Relaxed structures from a DFT study of these cases:
- interstitial He in Cu (Fm-3m)
- a neutral Cu vacancy in Cu (Fm-3m)
- He trapped at a vacancy in Cu (Fm-3m)
- He migration by the interstitial mechanism in Cu (Fm-3m)

They can include metastable forms, forms that only their symmetry keeps from distorting, and reference structures, such as a clean host or a free molecule. Many lattices were held, and may come from another functional. Learned potentials proposed many of the starting structures, and made any amorphous part.

A supercell (108 Cu and 1 He atoms), relaxed in r2SCAN:
109
Lattice="0 0 10.7382 10.7382 0 0 0 10.7382 0" pbc="T T T"
Cu -0.001 -0.001 0
Cu 5.37 5.371 0.001
Cu 3.755 1.614 1.616
Cu 1.615 3.754 1.619
Cu 7.161 1.788 1.789
Cu 10.732 1.789 1.79
Cu 5.376 3.58 1.79
Cu 8.947 3.582 1.789
Cu 3.58 5.376 1.791
Cu 7.169 5.377 1.785
Cu 10.682 5.426 1.792
Cu 1.788 7.161 1.789
Cu 5.376 7.169 1.785
Cu 8.937 7.171 1.789
Cu 3.582 8.947 1.789
Cu 7.17 8.937 1.789
Cu 10.731 8.939 1.785
Cu 1.789 10.732 1.79
Cu 5.426 10.682 1.793
Cu 8.939 10.732 1.785
He 2.688 2.683 2.678
Cu 5.376 1.789 3.581
Cu 8.947 1.788 3.583
Cu 7.162 3.581 3.582
Cu 10.732 3.581 3.582
Cu 1.788 5.376 3.582
Cu 5.424 5.424 3.578
Cu 8.938 5.377 3.587
Cu 3.582 7.162 3.583
Cu 7.17 7.171 3.583
Cu 10.731 7.169 3.587
Cu 1.788 8.945 3.582
Cu 5.377 8.939 3.587
Cu 8.938 8.937 3.583
Cu 3.579 10.732 3.582
Cu 7.169 10.732 3.587
Cu 10.684 10.684 3.578
Cu 1.618 1.62 3.754
Cu 3.75 3.752 3.756
Cu 5.37 -0.001 5.372
Cu 3.58 1.789 5.378
Cu 7.17 1.783 5.378
Cu 10.683 1.792 5.426
Cu 1.789 3.581 5.378
Cu 5.425 3.577 5.425
Cu 8.938 3.586 5.378
Cu 3.578 5.425 5.426
Cu 7.169 5.383 5.383
Cu 10.737 5.371 5.372
Cu 1.783 7.168 5.378
Cu 5.383 7.17 5.383
Cu 8.947 7.16 5.378
Cu 3.586 8.939 5.378
Cu 7.161 8.947 5.378
Cu 10.725 8.938 5.383
Cu 1.792 10.683 5.425
Cu 8.939 10.725 5.383
Cu 1.788 1.788 7.162
Cu 5.377 1.784 7.17
Cu 8.937 1.788 7.171
Cu 3.582 3.582 7.163
Cu 7.17 3.582 7.172
Cu 10.731 3.586 7.17
Cu 1.784 5.377 7.17
Cu 5.383 5.383 7.17
Cu 8.946 5.377 7.162
Cu 3.582 7.17 7.171
Cu 7.164 7.164 7.165
Cu 10.731 7.161 7.162
Cu 1.788 8.937 7.171
Cu 5.377 8.947 7.161
Cu 8.943 8.943 7.165
Cu 3.586 10.731 7.169
Cu 7.161 10.731 7.161
Cu 10.725 10.725 7.17
Cu 3.582 1.788 8.947
Cu 7.17 1.788 8.938
Cu 10.731 1.783 8.939
Cu 1.788 3.581 8.947
Cu 5.377 3.586 8.94
Cu 8.937 3.582 8.938
Cu 3.586 5.377 8.94
Cu 7.16 5.377 8.948
Cu 10.725 5.383 8.939
Cu 1.788 7.171 8.938
Cu 5.376 7.161 8.948
Cu 8.943 7.165 8.944
Cu 3.582 8.938 8.938
Cu 7.164 8.943 8.944
Cu 10.731 8.947 8.948
Cu 1.783 10.731 8.939
Cu 5.383 10.725 8.938
Cu 8.947 10.731 8.948
Cu 1.789 1.789 10.733
Cu 5.425 1.792 10.683
Cu 8.938 1.784 10.732
Cu 3.58 3.581 10.732
Cu 7.169 3.586 10.733
Cu 10.683 3.577 10.683
Cu 1.792 5.425 10.683
Cu 8.938 5.383 10.726
Cu 3.586 7.169 10.733
Cu 7.16 7.161 10.732
Cu 10.725 7.17 10.726
Cu 1.783 8.939 10.733
Cu 5.383 8.938 10.726
Cu 8.947 8.947 10.732
Cu 3.577 10.682 10.683
Cu 7.169 10.725 10.726

A supercell (108 Cu and 1 He atoms), relaxed in r2SCAN:
109
Lattice="0 0 10.7382 10.7382 0 0 0 10.7382 0" pbc="T T T"
Cu 3.574 0.01 0.001
Cu 10.737 0.008 -0.001
Cu 0.002 3.578 0.002
Cu 3.575 3.578 0.001
He 1.776 1.8 1.783
Cu 3.787 1.794 1.79
Cu 7.161 1.794 1.789
Cu 10.525 1.796 1.788
Cu 5.397 3.619 1.788
Cu 8.92 3.623 1.788
Cu 1.789 3.793 1.79
Cu 3.613 5.4 1.788
Cu 7.157 5.391 1.786
Cu 10.702 5.401 1.788
Cu 1.788 7.166 1.789
Cu 5.381 7.164 1.786
Cu 8.933 7.163 1.786
Cu 3.612 8.93 1.787
Cu 7.158 8.936 1.785
Cu 10.703 8.93 1.788
Cu 1.79 10.544 1.79
Cu 5.399 10.706 1.788
Cu 8.921 10.706 1.787
Cu 0 0.01 3.574
Cu 3.575 0.009 3.575
Cu 5.399 1.793 3.615
Cu 8.92 1.794 3.615
Cu 0 3.578 3.575
Cu 3.574 3.577 3.574
Cu 7.158 3.591 3.583
Cu 1.787 5.4 3.613
Cu 5.372 5.381 3.586
Cu 8.939 5.381 3.585
Cu 3.58 7.165 3.581
Cu 7.157 7.164 3.58
Cu 10.726 7.164 3.581
Cu 1.787 8.93 3.612
Cu 5.372 8.944 3.585
Cu 8.94 8.944 3.584
Cu 7.159 10.731 3.583
Cu 1.79 1.793 3.788
Cu 3.614 1.793 5.4
Cu 7.158 1.792 5.385
Cu 10.701 1.794 5.399
Cu 1.787 3.62 5.398
Cu 5.373 3.594 5.374
Cu 8.938 3.593 5.374
Cu 3.585 5.381 5.372
Cu 7.155 5.38 5.37
Cu 10.72 5.381 5.372
Cu 1.785 7.164 5.382
Cu 5.369 7.163 5.37
Cu 8.938 7.163 5.369
Cu 3.584 8.944 5.372
Cu 7.156 8.943 5.37
Cu 10.72 8.945 5.372
Cu 1.787 10.706 5.399
Cu 5.373 10.726 5.374
Cu 8.938 10.727 5.373
Cu 1.788 1.794 7.162
Cu 5.384 1.792 7.159
Cu 8.931 1.793 7.159
Cu 3.582 3.591 7.159
Cu 7.157 3.59 7.157
Cu 10.724 3.591 7.158
Cu 1.785 5.391 7.158
Cu 5.369 5.38 7.156
Cu 8.938 5.379 7.157
Cu 3.579 7.164 7.157
Cu 7.155 7.163 7.156
Cu 10.724 7.164 7.157
Cu 1.785 8.936 7.159
Cu 5.369 8.943 7.157
Cu 8.938 8.944 7.157
Cu 3.582 10.731 7.16
Cu 7.157 10.73 7.158
Cu 10.724 10.731 7.159
Cu 3.614 1.795 8.921
Cu 7.158 1.793 8.931
Cu 10.7 1.795 8.921
Cu 1.787 3.622 8.921
Cu 5.372 3.593 8.939
Cu 8.938 3.593 8.939
Cu 3.584 5.381 8.939
Cu 7.156 5.38 8.938
Cu 10.72 5.381 8.94
Cu 1.785 7.163 8.934
Cu 5.368 7.163 8.939
Cu 8.938 7.163 8.939
Cu 3.583 8.944 8.94
Cu 7.156 8.944 8.939
Cu 10.721 8.944 8.94
Cu 1.787 10.706 8.921
Cu 5.372 10.727 8.939
Cu 8.939 10.728 8.939
Cu 1.789 1.796 10.527
Cu 5.398 1.794 10.702
Cu 8.92 1.795 10.7
Cu 7.158 3.591 10.725
Cu 1.787 5.401 10.703
Cu 5.371 5.381 10.721
Cu 8.939 5.381 10.721
Cu 3.581 7.164 10.727
Cu 7.157 7.164 10.724
Cu 10.725 7.164 10.726
Cu 1.787 8.929 10.703
Cu 5.371 8.945 10.721
Cu 8.94 8.944 10.722
Cu 7.158 10.731 10.724

A supercell (107 Cu and 1 He atoms), relaxed in r2SCAN:
108
Lattice="0 0 10.7382 10.7382 0 0 0 10.7382 0" pbc="T T T"
Cu 7.175 -0.001 0
Cu 1.808 1.809 0
Cu 5.369 1.788 0
Cu 8.931 1.809 0
Cu 0 3.564 0
Cu 3.589 3.588 0
Cu 7.149 3.588 -0.001
Cu 1.789 5.368 0
Cu 5.369 5.368 0
Cu 8.949 5.368 0
Cu 3.59 7.147 0
Cu 7.148 7.148 0
Cu 0 7.171 -0.001
Cu 1.81 8.925 0
Cu 5.369 8.949 0
Cu 8.93 8.927 0
He 0.002 10.736 0.001
Cu 3.563 10.737 0
Cu 5.369 -0.001 1.788
Cu 8.93 -0.001 1.81
Cu 0 1.81 1.811
Cu 3.577 1.79 1.79
Cu 7.162 1.789 1.79
Cu 1.79 3.577 1.79
Cu 5.369 3.577 1.792
Cu 8.947 3.577 1.79
Cu 0 5.368 1.789
Cu 3.578 5.368 1.792
Cu 7.16 5.368 1.792
Cu 1.791 7.159 1.79
Cu 5.369 7.16 1.792
Cu 8.947 7.159 1.79
Cu 0 8.926 1.811
Cu 3.577 8.947 1.79
Cu 7.162 8.948 1.79
Cu 1.809 10.737 1.81
Cu 0 -0.001 3.565
Cu 3.59 -0.001 3.589
Cu 7.149 0 3.589
Cu 1.79 1.79 3.577
Cu 5.369 1.792 3.577
Cu 8.947 1.79 3.578
Cu 0 3.59 3.59
Cu 3.579 3.578 3.578
Cu 7.159 3.578 3.578
Cu 1.793 5.368 3.578
Cu 5.369 5.368 3.58
Cu 8.945 5.368 3.578
Cu 0 7.147 3.59
Cu 3.579 7.159 3.578
Cu 7.159 7.16 3.578
Cu 1.79 8.947 3.577
Cu 5.369 8.946 3.577
Cu 8.948 8.947 3.577
Cu 1.789 -0.001 5.369
Cu 5.369 -0.001 5.369
Cu 8.949 -0.001 5.369
Cu 0 1.789 5.369
Cu 3.578 1.792 5.369
Cu 7.16 1.792 5.369
Cu 1.793 3.578 5.369
Cu 5.369 3.58 5.369
Cu 8.945 3.577 5.369
Cu 0 5.368 5.369
Cu 3.581 5.368 5.369
Cu 7.157 5.368 5.369
Cu 1.793 7.16 5.369
Cu 5.369 7.158 5.369
Cu 8.945 7.16 5.369
Cu 0 8.948 5.369
Cu 3.578 8.946 5.369
Cu 7.16 8.946 5.369
Cu 3.589 -0.001 7.148
Cu 7.149 0 7.149
Cu 0 3.589 7.148
Cu -0.001 7.147 7.147
Cu 1.79 1.79 7.16
Cu 5.369 1.792 7.161
Cu 8.948 1.79 7.16
Cu 3.578 3.578 7.16
Cu 7.159 3.578 7.16
Cu 1.793 5.368 7.16
Cu 5.369 5.368 7.158
Cu 8.945 5.368 7.16
Cu 3.579 7.159 7.159
Cu 7.159 7.16 7.16
Cu 1.79 8.947 7.16
Cu 5.369 8.946 7.161
Cu 8.947 8.947 7.16
Cu 0 10.737 7.172
Cu 5.369 -0.001 8.95
Cu 0.001 1.809 8.928
Cu 3.576 1.789 8.948
Cu 7.162 1.789 8.948
Cu 1.79 3.576 8.948
Cu 5.369 3.576 8.946
Cu 8.948 3.576 8.948
Cu 0 5.368 8.949
Cu 3.578 5.368 8.946
Cu 7.16 5.368 8.946
Cu 1.791 7.159 8.947
Cu 5.369 7.161 8.946
Cu 8.947 7.159 8.947
Cu -0.001 8.925 8.927
Cu 3.577 8.948 8.947
Cu 7.162 8.948 8.948
Cu 1.809 10.736 8.928
Cu 8.93 10.737 8.929
